Relaxed point defects in Ti4Ga2AlGe5 (I-4m2)

Each is one defect in a periodic cell, named by the atoms that it adds and removes. Nearby atoms may have rearranged, and its site needn't be the most stable one. Unless it was free, the lattice is the bulk crystal's, which may come from another functional.

One interstitial F atom (Al9FGa18Ge45Ti36), relaxed in PBEsol with the lattice free:
109
Lattice="-11.0842 0 0 0 -11.0598 0 16.6263 16.5897 13.8564" pbc="T T T"
Ge -9.241 -9.221 0.009
Ge -5.541 -9.224 0.008
Ge -1.842 -9.221 0.009
Ge -7.391 -7.375 0.004
Ge -3.692 -7.375 0.004
Ge 0.001 -7.375 0.012
Ge -9.241 -5.529 0.01
Ge -5.541 -5.525 0.008
Ge -1.842 -5.529 0.01
Ge -7.394 -3.683 0.01
Ge -3.688 -3.683 0.01
Ge 0.001 -3.687 0.001
Ge -9.237 -1.845 0.004
Ge -5.541 -1.845 0.01
Ge -1.846 -1.845 0.004
Ge -7.394 -0.006 0.01
Ge -3.688 -0.006 0.01
Ge 0.001 -0.003 0.001
Ti -7.387 -5.534 2.041
Ti -3.696 -5.534 2.041
Ti -7.393 -1.845 2.049
Ti -3.689 -1.845 2.049
Ti 0.001 -1.845 2.042
Ti -7.387 1.845 2.041
Ti -3.696 1.845 2.041
Ti 0.001 -5.539 2.052
Ti 0.001 1.85 2.052
Ge -5.541 -7.375 2.733
Ge -1.854 -7.375 2.732
Ge 1.855 -7.375 2.732
Ge -5.541 -3.688 2.735
Ge -1.852 -3.703 2.715
Ge 1.854 -3.703 2.715
Ge -5.541 -0.002 2.735
Ge -1.852 0.013 2.715
Ge 1.854 0.013 2.715
Ga -1.874 -1.845 4.429
Ga 1.875 -1.845 4.429
Ga -5.541 -5.532 4.489
Ga -1.867 -5.54 4.499
Ga 1.869 -5.54 4.499
Ga -5.541 -1.845 4.501
Ga -5.541 1.842 4.489
Ga -1.867 1.85 4.499
Ga 1.869 1.85 4.499
Ti -3.703 -3.69 4.8
Ti 0.001 -3.738 4.757
Ti 3.705 -3.69 4.8
Ti -3.703 0 4.8
Ti 0.001 0.048 4.757
Ti 3.705 0 4.8
Ti -3.704 3.685 4.803
Ti 0.001 3.685 4.793
Ti 3.706 3.685 4.803
Al 0.001 -1.845 6.472
Al 3.68 -1.845 6.909
Al 7.406 -1.845 6.909
Ge -1.874 0.024 6.889
Ge 1.875 0.024 6.889
Ge 5.543 -0.005 6.921
Al 0.001 1.839 6.92
Al 3.707 1.847 6.91
Al 7.378 1.847 6.91
Ge -1.85 3.685 6.904
Ge 1.852 3.685 6.904
Ge 5.543 3.685 6.915
Al 0.001 5.531 6.92
Al 3.707 5.523 6.91
Al 7.378 5.523 6.91
Ge -1.874 7.346 6.889
Ge 1.875 7.346 6.889
Ge 5.543 7.376 6.921
F 0.001 9.215 8.232
Ti 1.852 1.838 9.017
Ti 5.543 1.85 9.029
Ti 9.234 1.838 9.017
Ti 1.852 5.532 9.017
Ti 5.543 5.521 9.029
Ti 9.234 5.532 9.017
Ti 5.543 9.215 9.021
Ti 1.911 9.215 9.082
Ti 9.175 9.215 9.082
Ga 11.085 3.685 9.326
Ga 3.706 7.356 9.347
Ga 7.38 7.356 9.347
Ga 3.706 11.074 9.347
Ga 7.38 11.074 9.347
Ga 3.696 3.685 9.351
Ga 7.389 3.685 9.351
Ga 11.085 7.204 9.639
Ga 11.085 11.226 9.639
Ge 5.543 3.685 11.112
Ge 9.24 3.685 11.107
Ge 12.93 3.685 11.107
Ge 5.543 7.365 11.109
Ge 5.543 11.065 11.109
Ge 9.177 7.369 11.181
Ge 12.993 7.369 11.181
Ge 9.177 11.061 11.181
Ge 12.993 11.061 11.181
Ti 3.704 5.511 11.82
Ti 7.381 5.511 11.82
Ti 3.72 9.215 11.83
Ti 7.366 9.215 11.83
Ti 11.085 9.215 11.823
Ti 3.704 12.919 11.82
Ti 7.381 12.919 11.82
Ti 11.085 5.505 11.855
Ti 11.085 12.925 11.855
